Relaxed point defects in Sn4ZrGa2O13 (P2/m)

Each is one defect in a periodic cell, named by the atoms that it adds and removes. Nearby atoms may have rearranged, and its site needn't be the most stable one. Unless it was free, the lattice is the bulk crystal's, which may come from another functional.

O in place of one Ga atom (Ga23O157Sn48Zr12, charge -3), loosely relaxed in r2SCAN:
240
Lattice="0 9.5423 0 -1.4825 0 10.5991 28.6238 0 0.1772" pbc="T T T"
Sn 0.02 1.6 0.006
Sn 0.015 4.78 0.007
Sn 0.015 7.963 0.006
O 6.801 0.023 0.076
O 21.678 0.005 0.14
O 6.819 3.22 0.08
O 21.676 3.184 0.142
O 6.782 6.343 0.09
O 21.675 6.368 0.144
O 26.614 1.599 0.592
O 26.612 4.781 0.592
O 26.612 7.96 0.592
O 12.929 1.779 0.709
O 12.71 7.765 0.676
Sn 25.326 0.009 0.804
Sn 25.325 3.189 0.804
O 12.664 4.748 0.791
Sn 25.323 6.369 0.805
O 24.022 1.599 1.004
O 24.019 4.778 1.006
O 24.022 7.959 1.006
O 0.218 0.011 1.304
O 0.217 3.19 1.304
O 0.22 6.372 1.302
O 3.585 0.011 1.426
O 17.635 0.013 1.399
Sn 22.008 1.594 1.42
O 17.675 3.145 1.359
O 3.59 3.192 1.423
Sn 22.003 4.775 1.421
O 3.58 6.37 1.427
O 17.69 6.392 1.37
Sn 22.008 7.959 1.421
Zr 16.197 1.577 1.477
Zr 16.344 4.774 1.459
Zr 16.24 7.964 1.462
O 14.915 9.519 1.549
O 15.012 6.336 1.632
Zr 12.736 0 1.675
O 15.028 3.232 1.7
O 8.496 1.618 1.891
O 8.486 4.779 1.923
O 8.491 7.938 1.915
O 20.033 1.588 2.003
O 20.023 4.773 2.005
O 20.032 7.967 2.004
Sn 7.174 0.01 2.076
Sn 7.16 3.187 2.118
Zr 12.97 3.184 2.134
Sn 7.159 6.368 2.13
Zr 12.965 6.361 2.079
O 5.851 1.605 2.242
O 5.85 7.957 2.231
O 5.854 4.778 2.289
Ga 19.138 0.007 2.438
Ga 19.15 3.173 2.438
Ga 19.166 6.375 2.449
O 10.877 3.186 2.509
O 10.877 6.345 2.524
O 10.828 9.541 2.535
O 22.279 0.006 2.708
Sn 3.89 1.599 2.721
O 22.269 3.186 2.708
Sn 3.88 4.781 2.718
O 22.263 6.367 2.709
Sn 3.889 7.965 2.718
O 25.633 0.009 2.843
O 25.633 3.19 2.843
O 25.633 6.37 2.843
Ga 10.006 1.61 2.98
Ga 10.023 4.765 2.972
Ga 10.015 7.925 2.982
O 1.85 1.6 3.098
O 1.846 4.782 3.099
O 1.85 7.963 3.1
Sn 0.575 0.01 3.343
O 13.134 1.492 3.29
Sn 0.574 3.19 3.344
Sn 0.572 6.373 3.343
O 13.148 8.033 3.265
O 13.237 4.786 3.402
O 16.61 1.583 3.498
O 16.669 4.777 3.499
O 16.618 7.957 3.494
O 27.893 1.6 3.748
O 27.892 4.781 3.746
O 27.892 7.962 3.744
O 4.138 0.008 4.009
O 7.551 0.009 4.018
O 4.115 3.191 4.007
O 4.129 6.374 4.002
Sn 25.866 1.599 4.145
O 7.55 3.171 4.104
Sn 25.865 4.78 4.145
O 7.543 6.378 4.111
Sn 25.865 7.961 4.144
O 18.832 0.003 4.268
O 18.836 3.176 4.267
O 18.842 6.374 4.274
O 23.844 1.598 4.544
O 23.842 4.779 4.542
O 23.843 7.957 4.543
Ga 16.749 3.177 4.638
Ga 16.751 6.371 4.641
Ga 16.747 9.54 4.643
Sn 22.52 0.005 4.772
O 9.838 1.67 4.803
Sn 22.519 3.187 4.772
O 9.793 4.764 4.81
Sn 22.518 6.368 4.773
O 9.827 7.864 4.808
O 21.233 1.595 4.942
O 21.23 4.776 4.942
O 21.231 7.958 4.944
O 14.902 3.167 5.142
O 14.906 6.372 5.14
O 14.902 -0.001 5.157
Ga 7.79 4.763 5.246
Ga 7.824 1.544 5.285
Sn 13.534 1.566 5.308
Ga 7.829 8.01 5.28
Sn 13.542 7.968 5.291
O 0.964 0.01 5.364
O 26.136 0.009 5.427
O 0.973 3.192 5.364
O 26.137 3.19 5.428
Sn 13.58 4.77 5.402
O 0.964 6.373 5.364
O 26.136 6.371 5.427
Ga 19.362 1.595 5.529
O 12.258 3.175 5.541
Ga 19.36 4.777 5.535
O 12.265 6.363 5.539
Ga 19.36 7.958 5.539
O 12.223 9.533 5.598
O 5.905 1.605 5.807
O 5.897 4.774 5.803
O 5.923 7.956 5.817
O 17.384 1.592 5.919
O 17.382 4.778 5.928
O 17.381 7.956 5.925
Sn 4.662 0.006 6.039
Sn 4.625 3.187 6.024
Sn 4.641 6.375 6.017
Ga 10.379 3.17 6.101
Ga 10.395 6.345 6.083
Ga 10.318 9.533 6.135
O 3.293 1.587 6.249
O 3.289 4.795 6.247
O 3.298 7.961 6.245
O 8.41 0.012 6.302
O 8.344 3.192 6.505
O 8.324 6.288 6.492
Sn 1.292 1.599 6.649
Sn 1.288 4.784 6.65
Sn 1.294 7.963 6.646
O 19.636 0.007 6.669
O 19.63 3.186 6.671
O 19.633 6.365 6.674
O 22.958 0.006 6.798
O 22.958 3.188 6.798
O 22.957 6.367 6.799
O -0.768 1.601 7.029
O -0.77 4.781 7.029
O -0.768 7.962 7.028
O 10.638 4.764 7.221
O 10.554 1.581 7.266
O 13.987 1.602 7.347
O 10.555 7.923 7.252
O 13.997 7.935 7.336
Sn 26.575 0.009 7.449
O 13.987 4.769 7.391
Sn 26.574 6.372 7.45
Sn 26.573 3.19 7.45
O 25.27 1.598 7.676
O 25.27 4.78 7.678
O 25.271 7.961 7.679
Ga 17.073 1.575 7.757
Ga 17.078 4.788 7.767
Ga 17.05 7.955 7.767
O 1.47 0.009 7.947
O 1.47 3.191 7.944
O 1.467 6.376 7.947
Sn 23.253 1.597 8.082
O 4.805 3.208 8.069
Sn 23.252 4.778 8.083
O 4.933 6.401 8.072
Sn 23.253 7.958 8.083
O 4.886 9.516 8.088
O 16.244 0.003 8.179
O 16.291 3.181 8.189
O 16.255 6.363 8.2
Ga 7.952 3.111 8.341
Ga 8.01 6.312 8.325
O 8.21 8.259 8.54
O 21.268 1.595 8.574
O 21.267 4.777 8.577
O 21.268 7.957 8.576
Sn 19.95 0.003 8.667
Zr 14.193 3.162 8.71
Sn 19.95 3.184 8.667
Zr 14.092 6.387 8.714
Sn 19.95 6.368 8.67
Zr 14.06 9.532 8.66
O 18.628 1.59 8.817
O 7.097 4.74 8.751
O 18.63 4.776 8.828
O 18.623 7.957 8.812
O 7.122 1.652 8.913
O 12.111 9.478 9.019
O 12.228 3.141 9.127
O 12.135 6.437 9.103
Sn 5.226 1.609 9.346
Zr 10.786 1.586 9.289
O 9.524 3.217 9.333
Zr 10.936 4.773 9.274
Zr 10.448 8 9.28
O 23.534 0.007 9.37
O 23.536 3.188 9.369
Sn 5.149 4.778 9.36
O 23.534 6.368 9.37
Sn 5.164 7.974 9.401
O 26.895 0.011 9.488
O 26.893 3.19 9.489
O 9.48 6.167 9.462
O 26.899 6.371 9.488
O 7.206 7.634 9.516
O 3.138 1.6 9.74
O 3.102 4.795 9.733
O 3.11 7.955 9.751
Sn 1.863 0.017 9.983
O 14.554 1.569 9.973
Sn 1.864 3.186 9.98
O 14.568 4.778 9.978
Sn 1.83 6.374 9.99
O 14.569 7.964 9.962
O 0.538 1.602 10.189
O 0.53 4.773 10.191
O 0.531 7.971 10.193
O 9.863 0.112 10.296

O in place of one Ga atom (Ga23O157Sn48Zr12, charge -2, atomic moments summing to 0.9 μB), loosely relaxed in r2SCAN:
240
Lattice="0 9.5423 0 -1.4825 0 10.5991 28.6238 0 0.1772" pbc="T T T"
Sn 0.004 1.593 0.006
Sn -0.002 4.769 0.007
O 6.815 3.2 0.06
O 21.678 0.007 0.161
O 21.676 3.187 0.162
O 21.677 6.369 0.163
Sn 28.617 7.954 0.185
O 26.608 1.592 0.6
O 26.606 4.775 0.601
O 26.604 7.954 0.601
Sn 25.322 0.004 0.813
O 12.71 1.666 0.774
Sn 25.324 3.183 0.813
O 12.608 4.772 0.777
Sn 25.319 6.364 0.813
O 12.612 7.908 0.761
O 24.02 1.595 1.016
O 24.019 4.773 1.016
O 24.02 7.956 1.016
O 0.221 0.003 1.3
O 0.217 3.18 1.303
O 0.225 6.361 1.299
O 17.67 0.016 1.418
Sn 22.015 1.597 1.437
O 3.591 3.179 1.411
O 17.681 3.181 1.405
Sn 22.014 4.778 1.437
O 3.572 6.359 1.413
O 17.686 6.381 1.414
Sn 22.015 7.96 1.437
O 3.581 9.541 1.411
Zr 16.276 1.599 1.504
Zr 16.318 4.782 1.501
Zr 16.292 7.966 1.498
O 14.968 0.002 1.586
O 14.997 3.207 1.626
O 14.993 6.365 1.597
O 8.498 1.605 1.872
O 8.497 4.769 1.906
O 8.513 7.934 1.871
Zr 12.893 0.008 1.95
O 20.036 1.602 2.019
O 20.033 4.784 2.02
Zr 12.95 6.368 2.041
O 20.036 7.97 2.02
Sn 7.176 9.538 2.046
Sn 7.157 3.177 2.092
Zr 12.95 3.195 2.077
Sn 7.17 6.363 2.093
O 5.856 1.582 2.197
O 5.86 4.78 2.234
O 5.857 7.943 2.184
O 10.858 0.002 2.532
Ga 19.172 0.016 2.468
O 10.877 3.183 2.527
Ga 19.176 3.191 2.466
O 10.882 6.348 2.53
Ga 19.184 6.38 2.472
O 22.268 0.007 2.725
Sn 3.888 1.586 2.702
O 22.265 3.187 2.725
Sn 3.88 4.77 2.697
O 22.262 6.369 2.725
Sn 3.886 7.952 2.696
O 25.629 0.002 2.85
O 25.63 3.183 2.85
O 25.629 6.363 2.85
Ga 10.004 1.598 2.962
Ga 10.025 4.766 2.966
Ga 10.024 7.938 2.96
O 1.857 1.591 3.1
O 1.853 4.771 3.101
O 1.855 7.952 3.101
Sn 0.572 0 3.338
Sn 0.57 3.181 3.34
Sn 0.57 6.362 3.337
O 13.213 7.986 3.338
O 13.2 1.566 3.354
O 13.239 4.792 3.377
O 16.609 1.6 3.526
O 16.625 4.785 3.527
O 16.611 7.968 3.525
O 27.895 1.59 3.746
O 27.894 4.772 3.743
O 27.893 7.952 3.74
O 4.155 3.181 3.981
O 4.157 6.362 3.976
O 4.163 9.536 3.983
O 7.551 9.541 4
Sn 25.867 1.592 4.149
O 7.546 3.162 4.081
Sn 25.867 4.773 4.149
O 7.548 6.371 4.082
Sn 25.867 7.954 4.148
O 18.831 0.013 4.29
O 18.833 3.19 4.288
O 18.834 6.377 4.291
O 23.844 1.595 4.553
O 23.843 4.776 4.552
O 23.844 7.956 4.552
Ga 16.757 0.013 4.683
Ga 16.762 3.191 4.681
Ga 16.764 6.379 4.681
Sn 22.526 0.005 4.786
O 9.817 1.644 4.793
Sn 22.526 3.186 4.786
O 9.791 4.764 4.805
Sn 22.525 6.367 4.787
O 9.821 7.878 4.789
O 21.231 1.596 4.956
O 21.23 4.777 4.956
O 21.23 7.958 4.957
O 14.91 0.013 5.203
O 14.915 3.182 5.198
Ga 7.784 4.752 5.207
O 14.92 6.377 5.195
Ga 7.809 8.004 5.238
Ga 7.806 1.537 5.271
O 26.141 0.001 5.43
Sn 13.551 1.589 5.377
O 0.967 3.18 5.36
O 26.141 3.182 5.43
Sn 13.592 4.779 5.395
O 0.961 6.362 5.359
O 26.14 6.363 5.43
Sn 13.565 7.969 5.365
O 0.962 9.541 5.359
O 12.272 6.366 5.549
O 12.232 0.001 5.583
Ga 19.373 1.601 5.555
O 12.26 3.195 5.553
Ga 19.372 4.782 5.557
Ga 19.371 7.965 5.56
O 5.905 1.592 5.804
O 5.91 4.767 5.81
O 5.918 7.944 5.811
O 17.389 1.603 5.943
O 17.388 4.785 5.948
O 17.387 7.965 5.948
Sn 4.617 3.177 6.006
Sn 4.626 6.361 5.992
Sn 4.642 9.537 6.012
Ga 10.32 0.001 6.114
Ga 10.382 3.18 6.076
Ga 10.405 6.368 6.058
O 3.287 1.578 6.213
O 3.284 4.781 6.21
O 3.29 7.945 6.223
O 8.393 9.524 6.316
O 8.352 3.184 6.488
O 8.346 6.308 6.463
Sn 1.285 1.589 6.639
Sn 1.28 4.771 6.638
Sn 1.282 7.951 6.636
O 19.625 0.012 6.696
O 19.622 3.191 6.696
O 19.624 6.371 6.697
O 22.955 0.003 6.811
O 22.954 3.184 6.811
O 22.954 6.365 6.811
O -0.766 1.592 7.037
O -0.769 4.771 7.036
O -0.769 7.953 7.035
O 10.587 1.601 7.233
O 10.618 4.789 7.217
O 10.585 7.936 7.23
O 13.969 1.612 7.399
O 13.96 4.784 7.416
O 13.987 7.952 7.391
Sn 26.572 0.002 7.451
Sn 26.57 3.181 7.451
Sn 26.571 6.362 7.451
O 25.27 1.591 7.676
O 25.27 4.773 7.679
O 25.271 7.953 7.681
Ga 17.1 1.595 7.784
Ga 17.1 4.796 7.79
Ga 17.083 7.965 7.792
O 1.492 3.18 7.935
O 1.472 6.361 7.938
O 1.48 9.54 7.937
Sn 23.258 1.593 8.093
O 4.757 3.193 8.056
Sn 23.257 4.774 8.094
O 4.869 6.358 8.058
Sn 23.258 7.955 8.093
O 4.821 9.509 8.064
O 16.267 0.015 8.193
O 16.292 3.194 8.198
Ga 8.026 6.131 8.249
O 16.268 6.374 8.208
Ga 7.953 3.043 8.319
O 21.272 1.597 8.591
O 21.272 4.778 8.592
O 21.273 7.959 8.592
O 8.033 8.649 8.598
Zr 14.135 0.008 8.717
Sn 19.963 0.006 8.692
Zr 14.206 3.186 8.738
Sn 19.963 3.187 8.692
O 7.078 4.665 8.747
Zr 14.139 6.386 8.744
Sn 19.963 6.37 8.693
O 7.082 7.664 8.812
O 18.633 7.961 8.85
O 7.07 1.631 8.872
O 18.636 1.597 8.854
O 18.637 4.78 8.858
O 12.171 9.515 9.106
O 12.235 3.198 9.2
Zr 10.915 4.787 9.243
O 12.17 6.43 9.186
Zr 10.608 8.026 9.248
Sn 5.187 1.59 9.325
Zr 10.796 1.59 9.256
O 9.52 3.238 9.304
Sn 5.114 4.75 9.344
O 23.535 0.003 9.379
O 23.537 3.184 9.379
O 9.456 6.284 9.377
O 23.535 6.364 9.38
Sn 5.054 7.953 9.354
O 26.886 0.003 9.491
O 26.878 3.18 9.491
O 26.89 6.361 9.491
O 9.661 0.108 9.815
O 3.127 1.575 9.755
O 3.091 4.792 9.758
O 3.066 7.938 9.766
Sn 1.817 0.009 9.976
O 14.606 1.591 9.999
Sn 1.851 3.173 9.971
O 14.622 4.789 10
Sn 1.783 6.354 9.982
O 14.618 7.971 9.994
O 0.524 1.598 10.181
O 0.514 4.751 10.182
O 0.507 7.96 10.184
O 5.419 6.354 10.618
O 5.398 9.511 10.62

O in place of one Zr atom (Ga24O157Sn48Zr11, charge -2), loosely relaxed in r2SCAN:
240
Lattice="0 9.5423 0 -1.4825 0 10.5991 28.6238 0 0.1772" pbc="T T T"
O 21.68 0.001 0.165
Sn 28.617 1.59 0.176
O 21.676 3.182 0.163
Sn 28.617 4.771 0.176
O 21.676 6.362 0.163
Sn 28.617 7.952 0.176
O 26.607 1.592 0.599
O 26.608 4.772 0.599
O 26.607 7.952 0.599
O 12.427 1.802 0.69
O 12.422 7.747 0.692
Sn 25.318 0.001 0.809
Sn 25.316 3.182 0.809
O 12.61 4.773 0.794
Sn 25.316 6.361 0.809
O 24.022 1.591 1.012
O 24.019 4.772 1.011
O 24.022 7.953 1.012
O 15.119 9.541 1.007
O 0.231 0 1.291
O 0.23 3.181 1.291
O 0.23 6.362 1.291
O 3.565 -0.001 1.399
Sn 22.013 1.592 1.439
O 3.573 3.181 1.399
O 17.662 3.174 1.416
Sn 22.007 4.772 1.438
O 3.573 6.36 1.399
O 17.665 6.369 1.414
Sn 22.013 7.952 1.439
O 17.667 0.003 1.481
Zr 16.216 1.565 1.53
Zr 16.317 4.773 1.465
Zr 16.222 7.978 1.527
O 14.964 3.202 1.621
O 14.964 6.345 1.619
O 8.459 1.63 1.898
O 8.514 4.771 1.946
O 8.458 7.911 1.898
O 20.048 1.592 2.036
Zr 12.929 3.093 2.003
O 20.033 4.772 2.032
Zr 12.93 6.458 2.004
O 20.047 7.953 2.035
Sn 7.188 -0.001 2.069
Sn 7.162 3.187 2.086
Sn 7.162 6.354 2.086
O 5.845 1.586 2.172
O 5.848 4.77 2.17
O 5.845 7.955 2.172
O 10.652 9.541 2.353
Ga 19.176 0.002 2.482
Ga 19.156 3.175 2.458
Ga 19.158 6.369 2.458
O 22.289 0.001 2.723
Sn 3.88 1.589 2.683
O 10.897 3.165 2.661
O 22.291 3.183 2.721
Sn 3.873 4.771 2.682
O 10.897 6.376 2.66
O 22.289 6.361 2.722
Sn 3.88 7.953 2.683
O 25.64 0.001 2.844
O 25.64 3.181 2.844
O 25.64 6.362 2.844
Ga 10.033 1.55 2.947
Ga 10.032 7.99 2.947
O 12.898 0.002 2.958
Ga 10.063 4.771 3.016
O 1.858 1.592 3.099
O 1.855 4.771 3.099
O 1.858 7.951 3.099
Sn 0.572 0 3.328
O 13.61 1.274 3.332
Sn 0.569 3.18 3.328
O 13.176 4.773 3.346
Sn 0.569 6.362 3.328
O 13.609 8.27 3.333
O 16.608 1.574 3.547
O 16.606 4.773 3.52
O 16.61 7.971 3.546
O 27.899 1.589 3.734
O 27.898 4.771 3.735
O 27.899 7.953 3.734
O 4.15 -0.001 3.97
O 4.158 3.182 3.965
O 4.158 6.359 3.965
Sn 25.868 1.59 4.143
O 7.474 3.187 4.085
Sn 25.868 4.772 4.143
O 7.475 6.353 4.085
Sn 25.869 7.953 4.143
O 7.482 9.541 4.068
O 18.858 0.001 4.311
O 18.84 3.175 4.288
O 18.84 6.37 4.288
O 23.855 1.591 4.556
O 23.856 4.772 4.558
O 23.855 7.953 4.556
Ga 16.796 0.001 4.712
Ga 16.769 3.181 4.667
Ga 16.769 6.365 4.666
Sn 22.531 0.001 4.784
O 9.74 1.584 4.812
Sn 22.533 3.182 4.782
O 9.752 4.77 4.847
Sn 22.533 6.363 4.782
O 9.74 7.956 4.812
O 21.244 4.772 4.946
O 21.245 1.593 4.958
O 21.245 7.951 4.958
Ga 7.766 1.59 5.205
O 14.907 3.161 5.185
Ga 7.762 4.77 5.221
O 14.906 6.384 5.185
Ga 7.767 7.95 5.205
Sn 13.56 4.772 5.32
O 0.961 -0.001 5.352
O 15.005 0.001 5.385
O 26.157 0 5.423
O 0.962 3.18 5.352
O 26.158 3.181 5.423
O 0.962 6.361 5.352
O 26.158 6.362 5.423
Sn 13.629 1.547 5.493
O 12.27 3.125 5.521
Ga 19.386 4.773 5.539
O 12.27 6.419 5.522
Sn 13.629 7.997 5.492
O 12.261 0.001 5.595
Ga 19.385 1.594 5.567
Ga 19.385 7.952 5.566
O 5.893 1.591 5.817
O 5.889 4.77 5.825
O 5.893 7.95 5.816
O 17.405 4.773 5.915
Sn 4.609 -0.001 5.989
O 17.41 1.59 5.966
Sn 4.605 3.179 5.987
Sn 4.605 6.361 5.987
O 17.41 7.956 5.966
Ga 10.375 0.001 6.101
Ga 10.394 3.161 6.091
Ga 10.393 6.383 6.091
O 3.275 1.589 6.215
O 3.274 4.77 6.215
O 3.276 7.951 6.216
O 8.28 -0.001 6.469
O 8.297 3.188 6.472
O 8.297 6.353 6.472
Sn 1.266 1.59 6.631
Sn 1.265 4.771 6.631
Sn 1.266 7.952 6.631
O 19.654 0.002 6.704
O 19.646 3.191 6.694
O 19.646 6.355 6.694
O 22.964 0.001 6.808
O 22.962 3.182 6.808
O 22.962 6.362 6.808
O -0.772 1.59 7.038
O -0.772 4.771 7.038
O -0.772 7.952 7.038
O 10.528 1.595 7.234
O 10.615 4.773 7.212
O 10.529 7.949 7.234
O 13.964 4.772 7.341
Sn 26.561 0 7.446
Sn 26.562 3.181 7.446
Sn 26.562 6.362 7.446
O 13.958 1.512 7.512
O 13.957 8.031 7.512
O 25.268 1.591 7.674
Ga 17.123 4.772 7.749
O 25.268 4.771 7.674
O 25.268 7.952 7.674
Ga 17.072 1.574 7.804
Ga 17.072 7.97 7.804
O 1.482 -0.001 7.93
O 1.482 3.18 7.929
O 1.482 6.362 7.929
O 4.837 3.177 8.048
O 4.837 6.364 8.048
Sn 23.251 1.591 8.091
O 16.277 3.197 8.132
Sn 23.252 4.772 8.091
O 16.277 6.347 8.13
Sn 23.252 7.953 8.091
O 4.846 9.541 8.051
Ga 7.95 -0.001 8.287
O 16.264 0.001 8.295
Ga 7.952 3.185 8.286
Ga 7.952 6.356 8.287
O 21.273 1.592 8.6
O 21.275 4.773 8.601
O 21.273 7.953 8.6
Sn 19.955 0.001 8.7
O 7.09 1.594 8.741
Zr 14.191 3.184 8.679
Sn 19.961 3.182 8.692
O 7.076 4.77 8.734
Zr 14.191 6.36 8.679
Sn 19.961 6.363 8.692
O 7.09 7.947 8.741
O 18.633 1.595 8.853
O 18.634 4.772 8.852
O 18.632 7.948 8.853
Zr 14.196 0.001 9.074
O 12.187 3.182 9.119
O 12.187 6.362 9.122
O 12.162 0 9.181
O 9.449 0 9.328
Sn 5.119 1.592 9.338
Zr 10.822 1.58 9.333
O 9.462 3.219 9.307
Sn 5.11 4.77 9.331
Zr 10.856 4.77 9.272
O 9.463 6.323 9.307
Sn 5.119 7.948 9.338
Zr 10.823 7.962 9.333
O 23.544 0.001 9.375
O 23.545 3.181 9.375
O 23.545 6.362 9.375
O 26.888 0 9.484
O 26.888 3.181 9.484
O 26.888 6.361 9.484
O 3.103 1.59 9.758
O 3.098 4.771 9.754
O 3.103 7.952 9.758
Sn 1.811 -0.001 9.966
O 14.768 1.741 9.995
Sn 1.81 3.18 9.965
O 14.585 4.772 9.974
Sn 1.81 6.361 9.965
O 14.774 7.804 9.993
O 0.515 1.59 10.169
O 0.514 4.771 10.171
O 0.515 7.951 10.169
O 5.445 -0.001 10.604
O 5.434 3.188 10.608
O 5.434 6.352 10.608

O in place of one Zr atom (Ga24O157Sn48Zr11, charge -1, atomic moments summing to 0.9 μB), loosely relaxed in r2SCAN:
240
Lattice="0 9.5423 0 -1.4825 0 10.5991 28.6238 0 0.1772" pbc="T T T"
O 21.691 0 0.172
O 21.692 3.181 0.166
O 21.692 6.361 0.166
O 26.613 1.591 0.6
O 26.614 4.771 0.601
O 26.613 7.952 0.6
O 12.432 1.765 0.687
O 12.43 7.785 0.689
Sn 25.33 0 0.812
Sn 25.33 3.181 0.812
O 12.6 4.772 0.756
Sn 25.33 6.361 0.812
O 15.185 0.001 0.946
O 24.034 1.589 1.021
O 24.033 4.771 1.016
O 24.034 7.952 1.021
O 0.232 0 1.288
O 0.233 3.18 1.288
O 0.233 6.361 1.288
O 3.579 0 1.392
Sn 22.034 1.594 1.443
O 3.582 3.181 1.392
Sn 22.033 4.771 1.44
O 3.582 6.36 1.392
Sn 22.034 7.949 1.443
O 17.723 0.002 1.508
Zr 16.304 1.573 1.52
O 17.663 3.214 1.456
Zr 16.261 4.772 1.522
O 17.663 6.331 1.456
Zr 16.303 7.971 1.52
O 14.955 3.146 1.648
O 14.955 6.398 1.647
O 8.474 1.61 1.899
Zr 12.902 3.127 1.949
O 8.51 4.771 1.926
Zr 12.901 6.418 1.947
O 8.474 7.932 1.9
O 20.06 1.602 2.035
O 20.055 4.772 2.027
O 20.059 7.943 2.035
Sn 7.166 0 2.068
Sn 7.158 3.184 2.076
Sn 7.158 6.358 2.076
O 5.847 1.589 2.178
O 5.851 4.771 2.175
O 5.847 7.952 2.178
O 10.77 0 2.537
Ga 19.238 0.001 2.512
Ga 19.19 3.187 2.465
Ga 19.19 6.357 2.465
O 10.887 3.167 2.636
O 10.887 6.377 2.635
O 13.049 0.001 2.688
O 22.269 0 2.733
Sn 3.869 1.589 2.677
O 22.285 3.184 2.73
Sn 3.866 4.771 2.677
O 22.285 6.359 2.73
Sn 3.869 7.952 2.677
O 25.642 0 2.848
O 25.639 3.181 2.848
O 25.639 6.361 2.848
Ga 10.015 1.562 2.967
Ga 10.038 4.772 3.008
Ga 10.015 7.981 2.967
O 1.853 1.591 3.092
O 1.852 4.771 3.092
O 1.853 7.951 3.092
Sn 0.565 0 3.325
O 13.429 1.178 3.311
Sn 0.564 3.18 3.326
O 13.183 4.774 3.332
Sn 0.564 6.361 3.326
O 13.431 8.367 3.311
O 16.555 1.556 3.555
O 16.528 4.772 3.557
O 16.556 7.988 3.555
O 27.897 1.59 3.737
O 27.897 4.771 3.737
O 27.897 7.952 3.737
O 4.153 0 3.962
O 4.157 3.181 3.96
O 4.156 6.36 3.96
O 7.498 0 4.065
Sn 25.868 1.59 4.145
O 7.497 3.188 4.073
Sn 25.868 4.771 4.146
O 7.497 6.354 4.073
Sn 25.868 7.952 4.145
O 18.85 0.001 4.321
O 18.814 3.171 4.285
O 18.814 6.372 4.285
O 23.849 1.59 4.555
O 23.85 4.772 4.559
O 23.849 7.953 4.555
Ga 16.785 0.001 4.728
Ga 16.759 3.164 4.679
Ga 16.76 6.379 4.679
Sn 22.534 0 4.793
O 9.726 1.602 4.821
Sn 22.535 3.181 4.79
O 9.751 4.771 4.833
Sn 22.535 6.361 4.79
O 9.726 7.94 4.821
O 21.237 1.592 4.968
O 21.233 4.771 4.958
O 21.237 7.95 4.968
Ga 7.747 1.593 5.202
O 14.88 3.128 5.185
Ga 7.751 4.771 5.218
O 14.881 6.417 5.186
Ga 7.747 7.948 5.202
O 0.968 0 5.347
O 0.969 3.18 5.347
Sn 13.56 4.773 5.305
O 0.969 6.361 5.347
O 14.95 0.001 5.353
O 26.149 0 5.426
O 26.149 3.18 5.426
O 26.149 6.361 5.426
O 12.26 3.115 5.49
Ga 19.376 4.772 5.547
O 12.26 6.43 5.491
O 12.242 0.001 5.566
Sn 13.602 1.548 5.583
Ga 19.382 1.59 5.576
Sn 13.603 7.996 5.583
Ga 19.382 7.956 5.576
O 5.889 1.592 5.808
O 5.885 4.771 5.812
O 5.889 7.951 5.808
O 17.39 4.772 5.913
Sn 4.596 0 5.983
O 17.389 1.578 5.965
Sn 4.594 3.181 5.983
Sn 4.594 6.361 5.983
O 17.389 7.966 5.965
Ga 10.348 0.001 6.104
Ga 10.374 3.151 6.067
Ga 10.374 6.393 6.068
O 3.276 1.589 6.219
O 3.274 4.771 6.219
O 3.276 7.952 6.219
O 8.283 0 6.471
O 8.298 3.197 6.476
O 8.297 6.346 6.476
Sn 1.261 1.59 6.627
Sn 1.26 4.771 6.627
Sn 1.261 7.952 6.627
O 19.626 0.001 6.718
O 19.608 3.187 6.702
O 19.607 6.357 6.702
O 22.966 0 6.814
O 22.963 3.181 6.813
O 22.963 6.362 6.813
O -0.772 1.59 7.032
O -0.773 4.771 7.032
O -0.772 7.952 7.032
O 10.557 1.595 7.214
O 10.644 4.773 7.168
O 10.556 7.949 7.215
O 13.964 4.772 7.335
Sn 26.565 0 7.446
Sn 26.565 3.18 7.446
Sn 26.565 6.361 7.446
O 13.946 1.502 7.562
O 13.947 8.042 7.562
O 25.273 1.59 7.679
Ga 17.153 4.772 7.75
O 25.273 4.771 7.678
O 25.273 7.951 7.679
Ga 17.087 1.571 7.814
Ga 17.087 7.972 7.814
O 1.482 0 7.924
O 1.481 3.18 7.924
O 1.481 6.362 7.924
O 4.863 0 8.044
O 4.853 3.179 8.043
O 4.853 6.363 8.043
Sn 23.262 1.591 8.096
O 16.287 3.201 8.127
Sn 23.263 4.771 8.095
O 16.287 6.343 8.127
Sn 23.262 7.952 8.096
Ga 7.93 0 8.288
O 16.259 0.001 8.297
Ga 7.937 3.188 8.29
Ga 7.937 6.355 8.29
O 21.277 1.591 8.593
O 21.278 4.772 8.588
O 21.277 7.953 8.593
Sn 19.968 0 8.711
Zr 14.219 3.194 8.695
Sn 19.973 3.18 8.698
Zr 14.219 6.351 8.696
Sn 19.973 6.363 8.698
O 7.09 1.595 8.751
O 7.077 4.771 8.751
O 7.09 7.947 8.752
O 18.637 1.594 8.866
O 18.645 4.771 8.864
O 18.637 7.948 8.866
Zr 14.212 0.002 9.148
O 12.202 3.177 9.129
O 12.202 6.368 9.131
O 12.171 0.001 9.184
Zr 10.876 4.771 9.189
O 9.458 0.001 9.297
Sn 5.108 1.592 9.334
Zr 10.826 1.584 9.309
O 9.477 3.223 9.277
Sn 5.1 4.771 9.33
O 9.477 6.32 9.278
Sn 5.108 7.95 9.334
Zr 10.825 7.96 9.31
O 23.543 0 9.38
O 23.545 3.181 9.38
O 23.545 6.361 9.38
O 26.893 0 9.483
O 26.893 3.18 9.483
O 26.893 6.361 9.483
O 3.1 1.59 9.748
O 3.096 4.771 9.747
O 3.1 7.952 9.748
Sn 1.807 0 9.959
O 14.836 1.759 10.001
Sn 1.805 3.18 9.959
O 14.552 4.772 10.011
Sn 1.805 6.362 9.959
O 14.837 7.786 10.001
O 0.517 1.59 10.168
O 0.516 4.771 10.168
O 0.517 7.952 10.168
O 5.441 0 10.603
O 5.435 3.185 10.606
O 5.435 6.357 10.606
Sn 27.138 1.59 10.773
Sn 27.138 4.771 10.774
Sn 27.138 7.952 10.773
